Relaxed structures from a DFT study of these cases:
- a single Rh adatom on bare TiN(100)
- a 2-atom Rh cluster on bare TiN(100)
- a 3-atom Rh cluster on bare TiN(100)
- a 4-atom Rh cluster on bare TiN(100)
- a 5-atom Rh cluster on bare TiN(100)
- a 6-atom Rh cluster on bare TiN(100)

They can include metastable forms and reference structures, such as a clean host or a free molecule. Learned potentials proposed many of the starting structures, and made any amorphous part.

A slab (N52Rh6Ti52), relaxed in PBEsol with the first 52 atoms held:
110
Lattice="10.77 0 0 0 10.77 0 0 0 24.9" pbc="T T F"
N 0 0 2
Ti 2.071 0.414 2
N 4.142 0.828 2
Ti 6.214 1.243 2
N 8.285 1.657 2
Ti 10.356 2.071 2
N 1.657 2.485 2
Ti 3.728 2.9 2
N 5.799 3.314 2
Ti 7.87 3.728 2
N 9.942 4.142 2
Ti 1.243 4.556 2
N 3.314 4.971 2
Ti 5.385 5.385 2
N 7.456 5.799 2
Ti 9.527 6.214 2
N 0.828 6.628 2
Ti 2.9 7.042 2
N 4.971 7.456 2
Ti 7.042 7.87 2
N 9.113 8.285 2
Ti 0.414 8.699 2
N 2.485 9.113 2
Ti 4.556 9.527 2
N 6.628 9.942 2
Ti 8.699 10.356 2
Ti 0 0 4.112
N 2.071 0.414 4.112
Ti 4.142 0.828 4.112
N 6.214 1.243 4.112
Ti 8.285 1.657 4.112
N 10.356 2.071 4.112
Ti 1.657 2.485 4.112
N 3.728 2.9 4.112
Ti 5.799 3.314 4.112
N 7.87 3.728 4.112
Ti 9.942 4.142 4.112
N 1.243 4.556 4.112
Ti 3.314 4.971 4.112
N 5.385 5.385 4.112
Ti 7.456 5.799 4.112
N 9.527 6.214 4.112
Ti 0.828 6.628 4.112
N 2.9 7.042 4.112
Ti 4.971 7.456 4.112
N 7.042 7.87 4.112
Ti 9.113 8.285 4.112
N 0.414 8.699 4.112
Ti 2.485 9.113 4.112
N 4.556 9.527 4.112
Ti 6.628 9.942 4.112
N 8.699 10.356 4.112
Ti 2.06 0.421 6.166
N 4.146 0.832 6.223
Ti 6.21 1.242 6.245
Ti 10.375 2.059 6.242
Ti 3.737 2.907 6.187
Ti 7.877 3.714 6.199
N 9.945 4.139 6.24
Ti 1.25 4.541 6.191
N 3.311 4.98 6.232
Ti 5.378 5.37 6.197
N 7.456 5.797 6.218
Ti 9.524 6.208 6.196
N 0.822 6.628 6.221
Ti 2.901 7.058 6.182
N 4.972 7.455 6.237
Ti 7.034 7.875 6.197
N 9.112 8.282 6.222
Ti 0.421 8.713 6.182
N 2.477 9.104 6.242
Ti 4.54 9.537 6.226
Ti 8.706 10.367 6.206
N 8.295 1.655 6.255
N 1.659 2.497 6.256
N 5.81 3.314 6.256
N 6.628 9.94 6.26
N 10.764 10.764 6.254
N 2.076 0.411 8.095
N 3.726 2.925 8.233
Ti 9.94 4.175 8.225
Ti 7.471 5.816 8.197
Ti 0.801 6.623 8.194
Ti 4.987 7.428 8.237
Ti 9.104 8.263 8.2
Ti 4.059 0.812 8.327
N 6.273 1.231 8.282
Ti 8.302 1.646 8.277
N 10.326 2.106 8.347
Ti 5.867 3.353 8.32
N 7.88 3.742 8.341
N 1.234 4.58 8.314
Ti 3.262 5.044 8.268
N 5.409 5.4 8.343
N 2.88 7.032 8.311
N 0.385 8.658 8.343
N 4.596 9.474 8.262
Ti 6.661 9.899 8.285
N 8.71 10.333 8.333
Ti 1.692 2.494 8.41
N 9.526 6.213 8.355
N 7.05 7.859 8.36
Ti 2.438 9.09 8.382
Ti 0.035 10.711 8.386
Rh 5.633 1.329 10.118
Rh 3.979 3.484 10.091
Rh 4.038 9.808 10.119
Rh 0.268 1.585 10.176
Rh 2.844 1.303 10.527
Rh 1.391 9.987 10.486

A slab (N52Rh6Ti52), relaxed in RPBE with the first 52 atoms held:
110
Lattice="10.77 0 0 0 10.77 0 0 0 24.9" pbc="T T F"
N 0 0 2
Ti 2.071 0.414 2
N 4.142 0.828 2
Ti 6.214 1.243 2
N 8.285 1.657 2
Ti 10.356 2.071 2
N 1.657 2.485 2
Ti 3.728 2.9 2
N 5.799 3.314 2
Ti 7.87 3.728 2
N 9.942 4.142 2
Ti 1.243 4.556 2
N 3.314 4.971 2
Ti 5.385 5.385 2
N 7.456 5.799 2
Ti 9.527 6.214 2
N 0.828 6.628 2
Ti 2.9 7.042 2
N 4.971 7.456 2
Ti 7.042 7.87 2
N 9.113 8.285 2
Ti 0.414 8.699 2
N 2.485 9.113 2
Ti 4.556 9.527 2
N 6.628 9.942 2
Ti 8.699 10.356 2
Ti 0 0 4.112
N 2.071 0.414 4.112
Ti 4.142 0.828 4.112
N 6.214 1.243 4.112
Ti 8.285 1.657 4.112
N 10.356 2.071 4.112
Ti 1.657 2.485 4.112
N 3.728 2.9 4.112
Ti 5.799 3.314 4.112
N 7.87 3.728 4.112
Ti 9.942 4.142 4.112
N 1.243 4.556 4.112
Ti 3.314 4.971 4.112
N 5.385 5.385 4.112
Ti 7.456 5.799 4.112
N 9.527 6.214 4.112
Ti 0.828 6.628 4.112
N 2.9 7.042 4.112
Ti 4.971 7.456 4.112
N 7.042 7.87 4.112
Ti 9.113 8.285 4.112
N 0.414 8.699 4.112
Ti 2.485 9.113 4.112
N 4.556 9.527 4.112
Ti 6.628 9.942 4.112
N 8.699 10.356 4.112
Ti 2.073 0.409 6.236
Ti 9.524 6.213 6.246
Ti 0.42 8.692 6.242
Ti 8.692 10.354 6.25
N 10.768 0.001 6.273
N 4.137 0.831 6.321
Ti 6.205 1.234 6.269
N 8.286 1.659 6.289
Ti 10.356 2.077 6.254
N 1.657 2.486 6.27
Ti 3.739 2.897 6.252
N 5.801 3.31 6.318
Ti 7.86 3.728 6.264
N 9.941 4.144 6.273
Ti 1.246 4.567 6.255
N 3.313 4.965 6.32
Ti 5.384 5.382 6.265
N 7.461 5.796 6.319
N 0.828 6.628 6.3
Ti 2.905 7.046 6.263
N 4.972 7.455 6.296
Ti 7.036 7.868 6.257
N 9.116 8.284 6.301
N 2.481 9.116 6.316
Ti 4.56 9.534 6.263
N 6.635 9.945 6.314
Ti 10.767 0.007 8.29
Ti 8.33 1.681 8.327
Ti 1.636 2.484 8.289
Ti 9.957 4.142 8.297
N 5.4 5.337 8.308
N 2.857 7.033 8.307
N 7.092 7.881 8.31
N 4.539 9.556 8.304
Ti 4.084 0.834 8.446
N 6.26 1.277 8.356
N 3.704 2.892 8.445
Ti 5.804 3.314 8.44
Ti 3.276 4.921 8.427
Ti 7.509 5.769 8.43
Ti 0.811 6.625 8.364
Ti 4.972 7.449 8.447
Ti 9.138 8.287 8.36
Ti 2.426 9.138 8.438
N 8.722 10.369 8.432
N 2.05 0.427 8.45
N 10.364 2.073 8.475
N 7.9 3.731 8.463
N 1.24 4.542 8.469
N 9.542 6.201 8.466
N 0.399 8.713 8.463
Ti 6.695 9.953 8.478
Rh 5.974 0.891 10.269
Rh 5.323 5.61 10.28
Rh 3.096 7.118 10.301
Rh 6.785 7.891 10.295
Rh 4.499 9.342 10.304
Rh 4.926 7.493 12.097

A slab (N52Rh6Ti52), relaxed in PBEsol with the first 52 atoms held:
110
Lattice="10.77 0 0 0 10.77 0 0 0 24.9" pbc="T T F"
N 0 0 2
Ti 2.071 0.414 2
N 4.142 0.828 2
Ti 6.214 1.243 2
N 8.285 1.657 2
Ti 10.356 2.071 2
N 1.657 2.485 2
Ti 3.728 2.9 2
N 5.799 3.314 2
Ti 7.87 3.728 2
N 9.942 4.142 2
Ti 1.243 4.556 2
N 3.314 4.971 2
Ti 5.385 5.385 2
N 7.456 5.799 2
Ti 9.527 6.214 2
N 0.828 6.628 2
Ti 2.9 7.042 2
N 4.971 7.456 2
Ti 7.042 7.87 2
N 9.113 8.285 2
Ti 0.414 8.699 2
N 2.485 9.113 2
Ti 4.556 9.527 2
N 6.628 9.942 2
Ti 8.699 10.356 2
Ti 0 0 4.112
N 2.071 0.414 4.112
Ti 4.142 0.828 4.112
N 6.214 1.243 4.112
Ti 8.285 1.657 4.112
N 10.356 2.071 4.112
Ti 1.657 2.485 4.112
N 3.728 2.9 4.112
Ti 5.799 3.314 4.112
N 7.87 3.728 4.112
Ti 9.942 4.142 4.112
N 1.243 4.556 4.112
Ti 3.314 4.971 4.112
N 5.385 5.385 4.112
Ti 7.456 5.799 4.112
N 9.527 6.214 4.112
Ti 0.828 6.628 4.112
N 2.9 7.042 4.112
Ti 4.971 7.456 4.112
N 7.042 7.87 4.112
Ti 9.113 8.285 4.112
N 0.414 8.699 4.112
Ti 2.485 9.113 4.112
N 4.556 9.527 4.112
Ti 6.628 9.942 4.112
N 8.699 10.356 4.112
N 10.768 0.001 6.217
Ti 2.071 0.408 6.177
Ti 6.205 1.235 6.225
N 8.288 1.659 6.23
Ti 10.355 2.078 6.189
N 1.656 2.488 6.215
Ti 3.74 2.897 6.195
Ti 7.86 3.728 6.204
N 9.941 4.145 6.218
Ti 1.245 4.569 6.193
Ti 5.384 5.381 6.215
Ti 9.525 6.213 6.189
N 0.826 6.627 6.24
Ti 2.903 7.045 6.209
N 4.972 7.454 6.23
Ti 7.038 7.866 6.204
N 9.118 8.284 6.24
Ti 0.418 8.69 6.184
Ti 4.561 9.537 6.211
N 6.638 9.945 6.249
Ti 8.694 10.354 6.188
N 4.135 0.832 6.258
N 5.801 3.31 6.256
N 3.312 4.964 6.257
N 7.462 5.794 6.256
N 2.478 9.116 6.251
Ti 10.765 0.007 8.19
Ti 8.332 1.686 8.223
Ti 1.636 2.486 8.189
Ti 9.958 4.144 8.198
N 5.402 5.33 8.207
N 2.849 7.032 8.203
N 7.102 7.878 8.207
Ti 9.141 8.286 8.25
N 4.529 9.555 8.2
N 2.048 0.428 8.333
Ti 4.071 0.834 8.324
N 6.27 1.286 8.257
N 3.704 2.891 8.337
Ti 5.805 3.314 8.315
Ti 3.274 4.918 8.305
Ti 7.514 5.768 8.304
Ti 0.811 6.625 8.256
Ti 4.97 7.449 8.308
N 0.397 8.713 8.347
Ti 2.416 9.139 8.311
Ti 6.71 9.947 8.337
N 8.725 10.368 8.319
N 10.365 2.074 8.352
N 7.901 3.73 8.353
N 1.24 4.543 8.351
N 9.542 6.2 8.351
Rh 5.933 0.792 10.095
Rh 5.316 5.668 10.119
Rh 3.125 7.14 10.139
Rh 6.73 7.926 10.13
Rh 4.488 9.334 10.142
Rh 4.922 7.511 11.88
